Relaxed structures: LaFe2PN

In LaFe2PN, one P atom in 6 was replaced by As or Se. All runs used one cell of 30 atoms, in which the atoms and the lattice relaxed.

LaFe2PN (Cmcm), relaxed in PBEsol:
{"group": "Cmcm", "cell": {"a": 3.74, "b": 10.471, "c": 6.682}, "sites": [["Fe", "8f", 0, 0.1659, 0.5554], ["La", "4c", 0, 0.4491, 0.75], ["N", "4a", 0, 0, 0], ["P", "4c", 0, 0.2736, 0.25]]}

LaFe2PN (started in Cmcm), relaxed in HISS:
{"group": "C2/c", "cell": {"a": 3.78, "b": 10.418, "c": 6.616, "beta": 90.03}, "sites": [["Fe", "8f", 0.0003, 0.1626, 0.5522], ["La", "4e", 0, 0.4457, 0.75], ["N", "4a", 0, 0, 0], ["P", "4e", 0, 0.2719, 0.25]]}

As substituting for P in LaFe2PN (Cmcm), 1 in 6, spin-polarized, relaxed in PBEsol (doubtful):
30
Lattice="-3.7505 0 6.735 5.6261 -5.2751 0.0001 5.6261 5.2751 0.0001" pbc="T T T"
N 3.763 -0.012 0
N 11.241 -0.005 0.008
Fe 5.577 -3.527 0.344
Fe 3.808 1.748 0.348
Fe 7.505 1.763 0.377
P 3.744 -2.88 1.68
La 1.875 -0.552 1.684
La 5.623 -0.512 1.677
La 9.38 -0.512 1.691
As 1.875 2.39 1.684
P 5.633 2.395 1.688
Fe 5.569 -3.527 3.02
Fe 3.799 1.748 3.023
Fe 7.498 1.763 2.991
N -0.012 -0.012 3.367
N 3.762 -0.005 3.36
N 7.502 0.013 3.376
Fe 3.748 -1.749 3.731
Fe 0.003 -1.77 3.769
Fe 1.87 3.552 3.801
P 1.898 -2.404 5.041
La 1.876 0.526 5.031
P 5.626 -2.398 5.051
La -1.875 0.526 5.072
La 5.626 0.525 5.051
P 3.728 2.871 5.062
Fe -0.003 -1.77 6.334
Fe 3.757 -1.723 6.301
Fe 1.878 3.526 6.372
N 3.75 0.013 6.727

As substituting for P in LaFe2PN (Cmcm), 1 in 6, spin-polarized, relaxed in HSE06 (doubtful):
30
Lattice="-3.6856 0 7.4791 5.5285 -5.5888 0.0001 5.5285 5.5888 0.0001" pbc="T T T"
N 3.692 -0.003 0
N 5.525 5.586 0.001
Fe 5.482 -3.663 0.363
Fe 3.731 1.927 0.362
Fe 7.373 1.934 0.39
P 3.683 -2.942 1.872
La 1.843 -0.414 1.87
La 5.521 -0.381 1.868
La 9.222 -0.381 1.872
As 1.843 2.648 1.87
P 5.531 2.647 1.868
Fe 7.37 1.934 3.35
Fe 5.483 -3.662 3.377
Fe 3.732 1.926 3.377
N -0.007 -0.003 3.739
N 3.69 -0.003 3.739
N 7.374 0.004 3.749
Fe 0.004 -1.935 4.135
Fe 3.679 -1.936 4.134
Fe 1.847 3.676 4.172
P 1.837 -2.644 5.604
P 5.529 -2.647 5.609
La -1.844 0.391 5.618
La 1.844 0.391 5.601
La 5.529 0.386 5.609
P 3.692 2.944 5.615
Fe 3.682 -1.913 7.047
Fe -0.004 -1.935 7.084
Fe 1.85 3.653 7.085
N 3.683 0.004 7.47

Se substituting for P in LaFe2PN (Cmcm), 1 in 6, spin-polarized, relaxed in PBEsol (doubtful):
30
Lattice="-3.7473 0 6.7517 5.6205 -5.2822 -0.0003 5.6205 5.2822 -0.0003" pbc="T T T"
N 3.753 -0.011 0.002
N 7.496 0.009 0
N 11.231 -0.004 0.007
Fe 5.56 -3.521 0.337
Fe 3.815 1.762 0.34
Fe 7.505 1.767 0.379
P 3.729 -2.881 1.689
La 1.873 -0.525 1.688
La 5.615 -0.509 1.679
La 9.372 -0.509 1.695
Se 1.873 2.397 1.688
P 5.638 2.401 1.686
Fe 5.553 -3.52 3.035
Fe 3.807 1.761 3.038
Fe 7.483 1.767 2.996
N -0.006 -0.011 3.373
N 3.757 -0.004 3.368
N 7.491 0.009 3.375
Fe 3.738 -1.754 3.744
Fe 0.007 -1.779 3.784
Fe 1.86 3.544 3.815
P 1.9 -2.414 5.045
P 5.62 -2.404 5.063
La -1.874 0.516 5.072
La 1.874 0.516 5.055
La 5.62 0.517 5.063
P 3.72 2.868 5.082
Fe -0.008 -1.779 6.343
Fe 3.76 -1.738 6.312
Fe 1.881 3.529 6.383

Se substituting for P in LaFe2PN (Cmcm), 1 in 6, spin-polarized, relaxed in HSE06 (doubtful):
30
Lattice="-3.6942 0 7.4819 5.5381 -5.581 -0.0018 5.5381 5.581 -0.0018" pbc="T T T"
N 0.009 0.004 0.015
N 3.684 0.001 0.007
Fe 5.446 -3.661 0.354
Fe 3.783 1.921 0.352
Fe 7.384 1.926 0.384
P 3.685 -2.925 1.867
La 1.845 -0.416 1.87
La 5.52 -0.367 1.865
La 9.248 -0.367 1.871
Se 1.845 2.659 1.87
P 5.545 2.656 1.87
Fe 5.446 -3.66 3.386
Fe 3.783 1.92 3.383
Fe 7.383 1.926 3.352
N 0.007 0.001 3.732
N 3.682 0.004 3.725
N 7.382 -0.009 3.74
Fe 0.015 -1.931 4.146
Fe 3.68 -1.929 4.131
Fe 1.846 3.671 4.192
P 1.848 -2.652 5.622
P 5.536 -2.649 5.609
La -1.851 0.383 5.628
La 1.847 0.383 5.593
La 5.536 0.379 5.609
P 3.687 2.929 5.597
Fe 3.689 -1.91 7.028
Fe -0.018 -1.931 7.075
Fe 1.854 3.653 7.088
N 3.691 -0.009 7.478

Se substituting for P in LaFe2PN (Cmcm), 1 in 6, spin-polarized, relaxed in HISS (doubtful):
30
Lattice="-3.709 0 7.4931 5.578 -5.6449 0.008 5.578 5.6449 0.008" pbc="T T T"
N 3.719 -0.004 0.031
N 7.442 -0.003 0.024
N 11.138 0.001 0.02
Fe 5.534 -3.727 0.334
Fe 3.751 1.909 0.332
Fe 7.511 1.91 0.458
P 5.562 2.699 1.85
P 3.739 -2.946 1.913
La 1.862 -0.42 1.877
La 5.56 -0.369 1.892
La 9.32 -0.369 1.879
Se 1.862 2.7 1.877
Fe 7.368 1.91 3.312
Fe 5.551 -3.735 3.43
Fe 3.767 1.918 3.429
N 0.004 -0.004 3.723
N 7.437 -0.003 3.747
N 3.742 0.001 3.75
Fe -0.033 -1.923 4.144
Fe 3.674 -1.925 4.157
Fe 1.925 3.765 4.261
P 1.841 -2.692 5.582
P 5.585 -2.691 5.632
La -1.851 0.381 5.625
La 1.865 0.381 5.622
La 5.585 0.368 5.632
P 3.752 2.953 5.673
Fe 3.667 -1.88 6.994
Fe 0.048 -1.923 7.104
Fe 1.918 3.72 7.098
